Relaxed structures: Fm-3m TiC(100) on C2/c LuNbO4(110)

10 cells of TiC(100) on 3 of LuNbO4(110), with [01-3] along [1-12]; the film is strained by +0.6% and −4.9% in the plane and +1.2% along its normal. The learned potential PET-MAD placed the film on the substrate, for up to three pairs of terminations. DFT then relaxed up to 6 Å on each side of the interface, with the rest of the substrate held and the rest of the film rigid, and the same atoms of each slab alone.

The strained slab of Fm-3m TiC(100) alone (60 C and 60 Ti atoms), relaxed in r2SCAN+rVV10:
120
Lattice="2.6825 5.9421 0 -12.3742 5.9421 0 0 0 24" pbc="T T F"
C 0.055 0.652 6.506
C -1.883 3.029 6.506
C -6.132 3.623 6.506
C 0.427 4.812 6.506
C -3.821 5.406 6.506
C -8.07 6 6.506
C -1.511 7.189 6.506
C -5.76 7.783 6.506
C -10.009 8.377 6.506
C -7.698 10.16 6.506
Ti 0.242 2.732 6.618
Ti -4.007 3.326 6.618
Ti -1.697 5.109 6.618
Ti -5.945 5.703 6.618
Ti -10.194 6.297 6.618
Ti 0.614 6.891 6.618
Ti -3.635 7.485 6.618
Ti -7.884 8.079 6.618
Ti -5.573 9.862 6.618
Ti -9.822 10.456 6.618
C 0.241 2.732 8.717
C -4.007 3.326 8.717
C -1.697 5.109 8.717
C -5.946 5.703 8.717
C -10.194 6.297 8.717
C 0.614 6.891 8.717
C -3.635 7.485 8.717
C -7.884 8.08 8.717
C -5.573 9.862 8.717
C -9.822 10.457 8.717
Ti 0.055 0.652 8.754
Ti -1.883 3.029 8.754
Ti -6.132 3.623 8.754
Ti 0.428 4.811 8.754
Ti -3.821 5.406 8.754
Ti -8.07 6 8.753
Ti -1.511 7.188 8.754
Ti -5.76 7.783 8.754
Ti -10.008 8.377 8.754
Ti -7.698 10.159 8.754
C 0.055 0.652 10.899
Ti 0.241 2.732 10.917
C -1.883 3.029 10.899
Ti -4.007 3.326 10.917
C -6.132 3.623 10.899
C 0.427 4.811 10.899
Ti -1.697 5.108 10.917
C -3.821 5.405 10.899
Ti -5.946 5.703 10.917
C -8.07 6 10.899
Ti -10.194 6.297 10.917
Ti 0.614 6.891 10.917
C -1.511 7.188 10.899
Ti -3.635 7.485 10.917
C -5.76 7.782 10.899
Ti -7.884 8.079 10.917
C -10.008 8.377 10.899
Ti -5.574 9.862 10.917
C -7.698 10.159 10.899
Ti -9.822 10.456 10.917
Ti 0.055 0.652 13.086
C 0.242 2.731 13.097
Ti -1.883 3.029 13.086
C -4.007 3.325 13.097
Ti -6.132 3.623 13.086
Ti 0.427 4.812 13.086
C -1.696 5.108 13.097
Ti -3.821 5.406 13.086
C -5.945 5.702 13.097
Ti -8.07 6 13.086
C -10.194 6.296 13.097
C 0.614 6.891 13.097
Ti -1.511 7.189 13.086
C -3.635 7.485 13.097
Ti -5.76 7.783 13.086
C -7.883 8.079 13.097
Ti -10.009 8.377 13.086
C -5.573 9.862 13.097
Ti -7.698 10.16 13.086
C -9.822 10.456 13.097
Ti 0.241 2.731 15.249
Ti -4.008 3.325 15.249
Ti -1.697 5.108 15.249
Ti -5.946 5.702 15.249
Ti -10.195 6.296 15.249
Ti 0.613 6.891 15.249
Ti -3.636 7.485 15.249
Ti -7.884 8.079 15.249
Ti -5.574 9.862 15.249
Ti -9.823 10.456 15.249
C 0.055 0.651 15.271
C -1.883 3.028 15.271
C -6.132 3.622 15.271
C 0.427 4.811 15.271
C -3.822 5.405 15.271
C -8.071 5.999 15.271
C -1.511 7.188 15.271
C -5.76 7.782 15.271
C -10.009 8.376 15.271
C -7.699 10.159 15.271
Ti 0.055 0.651 17.362
Ti -1.883 3.027 17.362
Ti -6.132 3.622 17.362
Ti 0.428 4.81 17.362
Ti -3.821 5.404 17.362
Ti -8.07 5.999 17.362
Ti -1.511 7.187 17.362
Ti -5.76 7.781 17.362
Ti -10.008 8.375 17.362
Ti -7.698 10.158 17.362
C 0.241 2.731 17.473
C -4.008 3.326 17.473
C -1.697 5.108 17.473
C -5.946 5.702 17.473
C -10.195 6.297 17.473
C 0.613 6.891 17.473
C -3.635 7.485 17.473
C -7.884 8.079 17.473
C -5.574 9.862 17.473
C -9.823 10.456 17.473
